Relaxed structures: Sb2AsSe2

In Sb2AsSe2, one Sb atom in 12 (3-fold site) was replaced by P, Sn or Bi. All runs used one cell of 30 atoms, in which the atoms and the lattice relaxed.

Sb2AsSe2 (C2/m), relaxed in rVV10:
{"group": "C2/m", "cell": {"a": 11.287, "b": 4.136, "c": 13.098, "beta": 114.24}, "sites": [["As", "4i", 0.1152, 0, 0.0104], ["Sb", "4i", 0.0878, 0, 0.3971], ["Sb", "4i", 0.2135, 0.5, 0.1634], ["Se", "4i", 0.0157, 0.5, 0.2278], ["Se", "4i", 0.1699, 0.5, 0.5815]]}

P substituting for Sb (3-fold site) in Sb2AsSe2 (C2/m), 1 in 12, relaxed in r2SCAN+D3(BJ):
30
Lattice="5.5628 -5.983 -0.0433 -5.5628 -5.983 0.0433 5.2707 0 -11.8603" pbc="T T T"
As 6.527 -7.966 -11.734
As 0.9 -5.983 -11.722
As 6.527 -4 -11.734
Sb 1.162 -7.966 -9.911
Sb 6.812 -5.983 -9.932
Sb 1.162 -4 -9.911
Se 4.238 -9.943 -9.16
Se 4.238 -2.023 -9.16
Se 4.307 -5.983 -9.118
Sb 4.125 -7.973 -7.135
Sb -1.45 -5.983 -7.108
Sb 4.125 -3.993 -7.135
Se 6.687 -8.004 -6.869
Se 1.109 -5.983 -6.885
Se 6.687 -3.962 -6.869
Se -1.461 -7.958 -4.959
Se 4.127 -5.983 -4.977
Se -1.461 -4.008 -4.959
Sb 1.094 -7.984 -4.716
Sb 6.689 -5.983 -4.703
Sb 1.094 -3.982 -4.716
Se 0.998 -9.971 -2.709
Se 0.998 -1.995 -2.709
Se 0.915 -5.983 -2.646
Sb 4.056 -8.029 -1.978
Sb 4.056 -3.937 -1.978
P -1.215 -5.983 -1.814
As -1.158 -7.801 -0.233
As 4.33 -5.983 -0.189
As -1.158 -4.165 -0.233

P substituting for Sb (3-fold site) in Sb2AsSe2 (C2/m), 1 in 12, relaxed in rVV10:
30
Lattice="5.6324 -6.1441 -0.0292 -5.6324 -6.1441 0.0292 5.3057 0 -11.9709" pbc="T T T"
As 6.594 -8.178 -11.857
As 0.906 -6.144 -11.866
As 6.594 -4.11 -11.857
Sb 1.17 -8.181 -10.011
Sb 6.884 -6.144 -10.012
Sb 1.17 -4.107 -10.011
Se 4.237 -10.211 -9.27
Se 4.237 -2.077 -9.27
Se 4.296 -6.144 -9.228
Sb 4.164 -8.187 -7.21
Sb -1.474 -6.144 -7.197
Sb 4.164 -4.101 -7.21
Se 6.788 -8.216 -6.954
Se 1.147 -6.144 -6.983
Se 6.788 -4.072 -6.954
Se -1.529 -8.173 -4.986
Se 4.125 -6.144 -4.983
Se -1.529 -4.115 -4.986
Sb 1.088 -8.201 -4.748
Sb 6.753 -6.144 -4.724
Sb 1.088 -4.087 -4.748
Se 1.038 -10.237 -2.708
Se 1.038 -2.051 -2.708
Se 0.943 -6.144 -2.649
Sb 4.085 -8.247 -1.991
Sb 4.085 -4.041 -1.991
P -1.253 -6.144 -1.842
As -1.192 -8.006 -0.223
As 4.374 -6.144 -0.164
As -1.192 -4.282 -0.223

Sn substituting for Sb (3-fold site) in Sb2AsSe2 (C2/m), 1 in 12, relaxed in r2SCAN+D3(BJ):
30
Lattice="5.5606 -6.0721 -0.001 -5.5606 -6.0721 0.001 5.1802 0 -11.738" pbc="T T T"
As 6.333 -8.089 -11.621
As 0.823 -6.072 -11.618
As 6.333 -4.055 -11.621
Sb 1.138 -8.105 -9.858
Sb 1.138 -4.039 -9.858
Sb 6.637 -6.072 -9.839
Se 4.204 -10.128 -9.014
Se 4.154 -6.072 -9.019
Se 4.204 -2.017 -9.014
Sb -1.444 -6.072 -7.051
Sb 4.109 -8.102 -7.029
Sb 4.109 -4.042 -7.029
Se 6.663 -8.082 -6.849
Se 1.113 -6.072 -6.824
Se 6.663 -4.063 -6.849
Se -1.449 -8.092 -4.877
Se 4.114 -6.072 -4.907
Se -1.449 -4.052 -4.877
Sb 6.676 -6.072 -4.723
Sb 1.111 -8.067 -4.638
Sb 1.111 -4.077 -4.638
Se 0.997 -10.129 -2.704
Se 1.044 -6.072 -2.729
Se 0.997 -2.016 -2.704
Sn -1.57 -6.072 -1.978
Sb 4.059 -8.079 -1.89
Sb 4.059 -4.065 -1.89
As -1.259 -8.113 -0.157
As -1.259 -4.031 -0.157
As 4.342 -6.072 -0.109

Sn substituting for Sb (3-fold site) in Sb2AsSe2 (C2/m), 1 in 12, relaxed in rVV10:
30
Lattice="5.6456 -6.2227 -0.0021 -5.6456 -6.2227 0.0021 5.2617 0 -11.8853" pbc="T T T"
As 6.447 -8.291 -11.78
As 0.852 -6.223 -11.772
As 6.447 -4.154 -11.78
Sb 1.171 -8.306 -9.968
Sb 6.754 -6.223 -9.954
Sb 1.171 -4.139 -9.968
Se 4.237 -10.376 -9.159
Se 4.192 -6.223 -9.158
Se 4.237 -2.07 -9.159
Sb -1.455 -6.223 -7.164
Sb 4.184 -8.303 -7.134
Sb 4.184 -4.143 -7.134
Se 6.8 -8.286 -6.958
Se 6.8 -4.16 -6.958
Se 1.163 -6.223 -6.935
Se -1.507 -8.288 -4.916
Se 4.147 -6.223 -4.948
Se -1.507 -4.157 -4.916
Sb 6.768 -6.223 -4.766
Sb 1.115 -8.268 -4.681
Sb 1.115 -4.177 -4.681
Se 1.043 -10.382 -2.709
Se 1.098 -6.223 -2.732
Se 1.043 -2.063 -2.709
Sn -1.605 -6.223 -2.017
Sb 4.109 -8.276 -1.92
Sb 4.109 -4.169 -1.92
As -1.29 -8.318 -0.146
As 4.395 -6.223 -0.093
As -1.29 -4.127 -0.146

Bi substituting for Sb (3-fold site) in Sb2AsSe2 (C2/m), 1 in 12, relaxed in r2SCAN+D3(BJ):
30
Lattice="5.5622 -6.0646 -0.0087 -5.5622 -6.0646 0.0087 5.1977 0 -11.8219" pbc="T T T"
As 6.392 -8.086 -11.695
As 0.857 -6.065 -11.663
As 6.392 -4.043 -11.695
Sb 1.173 -8.098 -9.899
Sb 6.7 -6.065 -9.914
Sb 1.173 -4.032 -9.899
Se 4.238 -10.119 -9.084
Se 4.207 -6.065 -9.097
Se 4.238 -2.011 -9.084
Sb 4.105 -8.088 -7.116
Sb -1.44 -6.065 -7.093
Sb 4.105 -4.041 -7.116
Se 6.663 -8.078 -6.879
Se 6.663 -4.051 -6.879
Se 1.115 -6.065 -6.843
Se 4.094 -6.065 -4.983
Se -1.454 -8.086 -4.945
Se -1.454 -4.043 -4.945
Sb 6.65 -6.065 -4.79
Sb 1.106 -8.069 -4.691
Sb 1.106 -4.061 -4.691
Se 0.983 -10.11 -2.739
Se 0.993 -6.065 -2.746
Se 0.983 -2.019 -2.739
Sb 4.059 -8.07 -1.912
Bi -1.638 -6.065 -1.945
Sb 4.059 -4.059 -1.912
As -1.232 -8.135 -0.104
As 4.36 -6.065 -0.127
As -1.232 -3.995 -0.104

Bi substituting for Sb (3-fold site) in Sb2AsSe2 (C2/m), 1 in 12, relaxed in rVV10:
30
Lattice="5.6428 -6.222 -0.0066 -5.6428 -6.222 0.0066 5.2684 0 -11.9511" pbc="T T T"
As 6.497 -8.298 -11.835
As 0.876 -6.222 -11.804
As 6.497 -4.146 -11.835
Sb 1.193 -8.306 -9.998
Sb 6.808 -6.222 -10.015
Sb 1.193 -4.138 -9.998
Se 4.257 -10.38 -9.211
Se 4.234 -6.222 -9.222
Se 4.257 -2.064 -9.211
Sb 4.172 -8.297 -7.207
Sb -1.461 -6.222 -7.187
Sb 4.172 -4.147 -7.207
Se 6.791 -8.29 -6.978
Se 6.791 -4.154 -6.978
Se 1.158 -6.222 -6.947
Se -1.512 -8.295 -4.974
Se 4.118 -6.222 -5.009
Se -1.512 -4.149 -4.974
Sb 6.735 -6.222 -4.813
Sb 1.11 -8.28 -4.736
Sb 1.11 -4.164 -4.736
Se 1.03 -10.373 -2.742
Se 1.047 -6.222 -2.749
Se 1.03 -2.071 -2.742
Bi -1.658 -6.222 -1.976
Sb 4.104 -8.28 -1.941
Sb 4.104 -4.164 -1.941
As -1.262 -8.345 -0.094
As 4.405 -6.222 -0.115
As -1.262 -4.099 -0.094
